Relaxed structures: Fm-3m Mg2Ge(110) on F-43m CdSe(110)

3 cells of Mg2Ge(110) on 3 of CdSe(110), with [1-1-2] along [1-1-2]; the film is strained by −3.6% and −3.6% in the plane and +1.8% along its normal. The learned potential PET-MAD placed the film on the substrate, for up to three pairs of terminations. DFT then relaxed up to 6 Å on each side of the interface, with the rest of the substrate held and the rest of the film rigid, and the same atoms of each slab alone.

The interface (33 Cd, 30 Ge, 60 Mg and 33 Se atoms), relaxed in r2SCAN+rVV10:
156
Lattice="4.3211 6.1109 0 -8.6421 6.1109 0 0 0 60.48" pbc="T T F"
Se -2.155 1.693 7.921
Se -6.476 7.804 7.921
Se -2.155 7.804 7.921
Cd 0.005 0.479 8.654
Cd -4.316 6.59 8.654
Cd 0.005 6.59 8.654
Cd -2.156 3.071 10.146
Cd 2.165 3.071 10.146
Cd -2.156 9.182 10.146
Se -4.318 4.598 10.316
Se 0.003 4.598 10.316
Se -4.318 10.708 10.316
Se -2.156 1.574 12.383
Se -6.477 7.685 12.383
Se -2.156 7.685 12.383
Cd 0.005 0.041 12.472
Cd -4.316 6.152 12.472
Cd 0.005 6.152 12.472
Cd -2.16 3.055 14.578
Cd 2.16 3.055 14.578
Se -4.321 4.583 14.578
Se 0 4.583 14.578
Cd -2.16 9.166 14.578
Se -4.321 10.694 14.578
Cd 0 0 16.738
Se -2.161 1.528 16.738
Cd -4.321 6.111 16.738
Cd 0 6.111 16.738
Se -6.482 7.639 16.738
Se -2.161 7.639 16.738
Cd -2.16 3.055 18.899
Cd 2.16 3.055 18.899
Se -4.321 4.583 18.899
Se 0 4.583 18.899
Cd -2.16 9.166 18.899
Se -4.321 10.694 18.899
Cd 0 0 21.06
Se -2.16 1.528 21.06
Cd -4.321 6.111 21.06
Cd 0 6.111 21.06
Se -6.482 7.639 21.06
Se -2.161 7.639 21.06
Cd -2.16 3.055 23.22
Cd 2.16 3.055 23.22
Se -4.321 4.583 23.22
Se 0 4.583 23.22
Cd -2.16 9.166 23.22
Se -4.321 10.694 23.22
Cd -4.308 6.32 25.219
Se -2.168 1.579 25.42
Cd 0.055 6.079 25.381
Cd 4.223 6.076 25.395
Se -6.594 7.611 25.384
Se -2.064 7.684 25.385
Se -4.173 4.798 27.348
Se -4.465 10.325 27.293
Cd -2.005 9.366 27.422
Cd -2.095 3.168 27.569
Se 0.03 4.703 27.602
Cd 1.881 2.826 27.698
Se 2.294 7.516 29.574
Cd -4.683 11.369 29.621
Cd -4.66 5.669 29.757
Se -6.929 7.207 29.762
Cd -0.16 6.241 29.891
Se -1.308 8.838 29.949
Mg -1.342 4.777 31.932
Mg -2.871 8.719 31.922
Ge -2.043 2.213 31.96
Mg -4.268 3.614 32.011
Mg -5.675 7.836 31.962
Ge -4.958 10.367 32.031
Mg 0.133 0.72 32.054
Mg 1.476 5.689 32.091
Ge -3.593 6.183 32.075
Mg -0.614 2.657 34.31
Mg 2.248 3.723 34.305
Mg -4.999 5.679 34.271
Mg -2.149 6.682 34.297
Ge -7.098 7.277 34.284
Mg 0.742 7.705 34.277
Ge -1.418 9.227 34.255
Mg -3.536 10.826 34.266
Ge 0.032 5.179 34.351
Ge -2.114 2.133 36.52
Mg -4.299 3.649 36.546
Mg 0.079 0.628 36.559
Mg -1.382 4.691 36.588
Mg 1.475 5.687 36.585
Ge -3.564 6.198 36.57
Mg -5.707 7.748 36.565
Mg -2.812 8.752 36.553
Ge -4.966 10.303 36.563
Mg -0.683 2.641 38.846
Mg 2.229 3.67 38.846
Ge 0.054 5.193 38.846
Mg -4.973 5.707 38.846
Mg -2.124 6.715 38.846
Ge -7.147 7.23 38.846
Mg 0.789 7.743 38.846
Ge -1.386 9.267 38.846
Mg -3.564 10.789 38.846
Mg 0.069 0.614 41.127
Ge -2.106 2.137 41.128
Mg -4.284 3.659 41.127
Mg -1.372 4.688 41.127
Mg 1.477 5.696 41.127
Ge -3.547 6.211 41.128
Mg -5.725 7.733 41.127
Mg -2.812 8.762 41.127
Ge -4.987 10.285 41.128
Mg -0.683 2.641 43.409
Mg 2.229 3.67 43.409
Ge 0.054 5.193 43.409
Mg -4.973 5.707 43.409
Mg -2.124 6.715 43.409
Ge -7.147 7.23 43.409
Mg 0.789 7.743 43.409
Ge -1.386 9.267 43.409
Mg -3.564 10.789 43.409
Mg 0.069 0.614 45.691
Ge -2.106 2.137 45.691
Mg -4.284 3.659 45.691
Mg -1.372 4.688 45.691
Mg 1.477 5.696 45.691
Ge -3.547 6.211 45.691
Mg -5.725 7.733 45.691
Mg -2.812 8.762 45.691
Ge -4.987 10.285 45.691
Mg -0.683 2.641 47.972
Mg 2.229 3.67 47.972
Ge 0.054 5.193 47.972
Mg -4.973 5.707 47.972
Mg -2.124 6.715 47.972
Ge -7.147 7.23 47.972
Mg 0.789 7.743 47.972
Ge -1.386 9.267 47.972
Mg -3.564 10.789 47.972
Mg 0.091 0.618 50.279
Ge -2.107 2.134 50.296
Mg -4.306 3.647 50.28
Mg -1.35 4.692 50.279
Mg 1.455 5.684 50.28
Ge -3.548 6.207 50.296
Mg -5.747 7.721 50.28
Mg -2.79 8.766 50.279
Ge -4.988 10.281 50.296
Mg -0.59 2.667 52.479
Mg 2.143 3.633 52.485
Mg -5.058 5.67 52.485
Mg -2.03 6.741 52.479
Mg 0.703 7.707 52.485
Mg -3.471 10.815 52.479
Ge 0.057 5.186 52.585
Ge -7.145 7.223 52.585
Ge -1.383 9.26 52.585

The strained slab of Fm-3m Mg2Ge(110) alone (30 Ge and 60 Mg atoms), relaxed in r2SCAN+rVV10:
90
Lattice="4.3211 6.1109 0 -8.6421 6.1109 0 0 0 34.56" pbc="T T F"
Ge -2.101 2.135 6.94
Ge -3.541 6.209 6.94
Ge -4.982 10.283 6.94
Mg -0.012 0.583 7.06
Mg -4.19 3.687 7.059
Mg -1.452 4.657 7.06
Mg 1.571 5.724 7.06
Mg -5.63 7.761 7.06
Mg -2.893 8.731 7.06
Mg -0.702 2.631 9.273
Mg 2.26 3.68 9.273
Ge 0.059 5.192 9.253
Mg -4.942 5.717 9.273
Mg -2.142 6.705 9.273
Ge -7.143 7.229 9.253
Mg 0.819 7.754 9.273
Ge -1.381 9.266 9.253
Mg -3.583 10.778 9.273
Mg 0.067 0.618 11.569
Ge -2.103 2.14 11.582
Mg -4.272 3.662 11.569
Mg -1.373 4.692 11.569
Mg 1.489 5.699 11.569
Ge -3.543 6.214 11.582
Mg -5.713 7.736 11.569
Mg -2.813 8.766 11.569
Ge -4.983 10.288 11.582
Mg -0.68 2.648 13.85
Mg 2.232 3.677 13.85
Ge 0.057 5.2 13.85
Mg -4.97 5.714 13.85
Mg -2.121 6.722 13.85
Ge -7.144 7.237 13.85
Mg 0.792 7.75 13.85
Ge -1.383 9.274 13.85
Mg -3.561 10.796 13.85
Mg 0.072 0.621 16.132
Ge -2.103 2.144 16.132
Mg -4.281 3.666 16.132
Mg -1.369 4.695 16.132
Mg 1.48 5.703 16.132
Ge -3.543 6.218 16.132
Mg -5.721 7.74 16.132
Mg -2.809 8.769 16.132
Ge -4.984 10.292 16.132
Mg -0.68 2.648 18.414
Mg 2.232 3.677 18.414
Ge 0.057 5.2 18.414
Mg -4.97 5.714 18.414
Mg -2.121 6.722 18.414
Ge -7.144 7.237 18.414
Mg 0.792 7.75 18.414
Ge -1.383 9.274 18.414
Mg -3.561 10.796 18.414
Mg 0.072 0.621 20.695
Ge -2.103 2.144 20.695
Mg -4.281 3.666 20.695
Mg -1.369 4.695 20.695
Mg 1.48 5.703 20.695
Ge -3.543 6.218 20.695
Mg -5.721 7.74 20.695
Mg -2.809 8.769 20.695
Ge -4.984 10.292 20.695
Mg -0.68 2.648 22.977
Mg 2.232 3.677 22.977
Ge 0.057 5.2 22.977
Mg -4.97 5.714 22.977
Mg -2.121 6.722 22.977
Ge -7.144 7.237 22.977
Mg 0.792 7.75 22.977
Ge -1.383 9.274 22.977
Mg -3.561 10.796 22.977
Mg 0.094 0.625 25.284
Ge -2.104 2.14 25.3
Mg -4.303 3.654 25.285
Mg -1.347 4.699 25.284
Mg 1.458 5.691 25.285
Ge -3.545 6.214 25.3
Mg -5.744 7.728 25.285
Mg -2.787 8.773 25.284
Ge -4.985 10.288 25.3
Mg -0.587 2.674 27.483
Mg 2.147 3.64 27.49
Mg -5.055 5.677 27.49
Mg -2.027 6.748 27.483
Mg 0.706 7.714 27.49
Mg -3.468 10.822 27.483
Ge 0.06 5.193 27.59
Ge -7.142 7.23 27.59
Ge -1.38 9.267 27.59
